Relaxed structures: Mg2LaAs2

In Mg2LaAs2, every Mg atom was replaced by Zn or Ag. Each began in the structure of Mg2LaAs2, and the atoms and the lattice relaxed within its symmetry.

Mg2LaAs2 (P-3m1), relaxed in OFR2 (VASP):
{"group": "P-3m1", "cell": {"a": 4.34, "c": 7.192}, "sites": [["As", "2d", "1/3", "2/3", 0.7418], ["La", "1a", 0, 0, 0], ["Mg", "2d", "1/3", "2/3", 0.3661]]}

Mg2LaAs2 (P-3m1), relaxed in r2SCAN+SOC (our DFT code):
{"group": "P-3m1", "cell": {"a": 4.372, "c": 7.282}, "sites": [["As", "2d", "1/3", "2/3", 0.7394], ["La", "1a", 0, 0, 0], ["Mg", "2d", "1/3", "2/3", 0.3663]]}

Mg2LaAs2 (P-3m1), relaxed in HSE12 (our DFT code):
{"group": "P-3m1", "cell": {"a": 4.371, "c": 7.24}, "sites": [["As", "2d", "1/3", "2/3", 0.7401], ["La", "1a", 0, 0, 0], ["Mg", "2d", "1/3", "2/3", 0.3658]]}

Mg2LaAs2 (P-3m1), relaxed in HSE06 (our DFT code):
{"group": "P-3m1", "cell": {"a": 4.375, "c": 7.24}, "sites": [["As", "2d", "1/3", "2/3", 0.7406], ["La", "1a", 0, 0, 0], ["Mg", "2d", "1/3", "2/3", 0.3657]]}

Zn2LaAs2 (P-3m1), relaxed in LDA (VASP):
{"group": "P-3m1", "cell": {"a": 4.221, "c": 6.744}, "sites": [["As", "2d", "1/3", "2/3", 0.7253], ["La", "1a", 0, 0, 0], ["Zn", "2d", "1/3", "2/3", 0.3507]]}

Zn2LaAs2 (P-3m1), relaxed in r2SCAN+SOC (our DFT code):
{"group": "P-3m1", "cell": {"a": 4.291, "c": 6.898}, "sites": [["As", "2d", "1/3", "2/3", 0.7249], ["La", "1a", 0, 0, 0], ["Zn", "2d", "1/3", "2/3", 0.355]]}

Zn2LaAs2 (P-3m1), relaxed in HSE12 (our DFT code):
{"group": "P-3m1", "cell": {"a": 4.296, "c": 6.917}, "sites": [["As", "2d", "1/3", "2/3", 0.7274], ["La", "1a", 0, 0, 0], ["Zn", "2d", "1/3", "2/3", 0.3566]]}

Zn2LaAs2 (P-3m1), relaxed in HSE06 (our DFT code):
{"group": "P-3m1", "cell": {"a": 4.305, "c": 6.903}, "sites": [["As", "2d", "1/3", "2/3", 0.7278], ["La", "1a", 0, 0, 0], ["Zn", "2d", "1/3", "2/3", 0.3559]]}

Ag2LaAs2 (P-3m1), relaxed in PBEsol (our DFT code):
{"group": "P-3m1", "cell": {"a": 4.338, "c": 6.86}, "sites": [["Ag", "2d", "1/3", "2/3", 0.3618], ["As", "2d", "1/3", "2/3", 0.7512], ["La", "1a", 0, 0, 0]]}

Ag2LaAs2 (P-3m1), relaxed in LDA (VASP):
{"group": "P-3m1", "cell": {"a": 4.302, "c": 6.802}, "sites": [["Ag", "2d", "1/3", "2/3", 0.3608], ["As", "2d", "1/3", "2/3", 0.7498], ["La", "1a", 0, 0, 0]]}

Ag2LaAs2 (P-3m1), relaxed in OFR2 (VASP):
{"group": "P-3m1", "cell": {"a": 4.343, "c": 6.916}, "sites": [["Ag", "2d", "1/3", "2/3", 0.3646], ["As", "2d", "1/3", "2/3", 0.7528], ["La", "1a", 0, 0, 0]]}

Ag2LaAs2 (P-3m1), relaxed in r2SCAN+SOC (our DFT code):
{"group": "P-3m1", "cell": {"a": 4.385, "c": 7.003}, "sites": [["Ag", "2d", "1/3", "2/3", 0.3656], ["As", "2d", "1/3", "2/3", 0.7524], ["La", "1a", 0, 0, 0]]}

Ag2LaAs2 (P-3m1), relaxed in HSE12 (our DFT code):
{"group": "P-3m1", "cell": {"a": 4.393, "c": 6.991}, "sites": [["Ag", "2d", "1/3", "2/3", 0.3649], ["As", "2d", "1/3", "2/3", 0.754], ["La", "1a", 0, 0, 0]]}

Ag2LaAs2 (P-3m1), relaxed in HSE06 (our DFT code):
{"group": "P-3m1", "cell": {"a": 4.394, "c": 6.989}, "sites": [["Ag", "2d", "1/3", "2/3", 0.3644], ["As", "2d", "1/3", "2/3", 0.7539], ["La", "1a", 0, 0, 0]]}

Ag2LaAs2 (P-3m1), held on the lattice of Mg2LaAs2, relaxed in r2SCAN (our DFT code):
{"group": "P-3m1", "cell": {"a": 4.372, "c": 7.282}, "sites": [["Ag", "2d", "1/3", "2/3", 0.3717], ["As", "2d", "1/3", "2/3", 0.7523], ["La", "1a", 0, 0, 0]]}

Ag2LaAs2 (P-3m1), held on the lattice of Mg2LaAs2, relaxed in PBEsol (our DFT code):
{"group": "P-3m1", "cell": {"a": 4.355, "c": 7.172}, "sites": [["Ag", "2d", "1/3", "2/3", 0.3677], ["As", "2d", "1/3", "2/3", 0.75], ["La", "1a", 0, 0, 0]]}

Ag2LaAs2 (P-3m1), held on the lattice of Mg2LaAs2, relaxed in LDA (VASP):
{"group": "P-3m1", "cell": {"a": 4.319, "c": 7.121}, "sites": [["Ag", "2d", "1/3", "2/3", 0.3674], ["As", "2d", "1/3", "2/3", 0.7485], ["La", "1a", 0, 0, 0]]}

Ag2LaAs2 (P-3m1), held on the lattice of Mg2LaAs2, relaxed in r2SCAN+SOC (our DFT code):
{"group": "P-3m1", "cell": {"a": 4.372, "c": 7.282}, "sites": [["Ag", "2d", "1/3", "2/3", 0.3715], ["As", "2d", "1/3", "2/3", 0.7521], ["La", "1a", 0, 0, 0]]}

Ag2LaAs2 (P-3m1), held on the lattice of Mg2LaAs2, relaxed in HSE12 (our DFT code):
{"group": "P-3m1", "cell": {"a": 4.371, "c": 7.24}, "sites": [["Ag", "2d", "1/3", "2/3", 0.3712], ["As", "2d", "1/3", "2/3", 0.754], ["La", "1a", 0, 0, 0]]}

Ag2LaAs2 (P-3m1), held on the lattice of Mg2LaAs2, relaxed in HSE06 (our DFT code):
{"group": "P-3m1", "cell": {"a": 4.375, "c": 7.24}, "sites": [["Ag", "2d", "1/3", "2/3", 0.3705], ["As", "2d", "1/3", "2/3", 0.7538], ["La", "1a", 0, 0, 0]]}
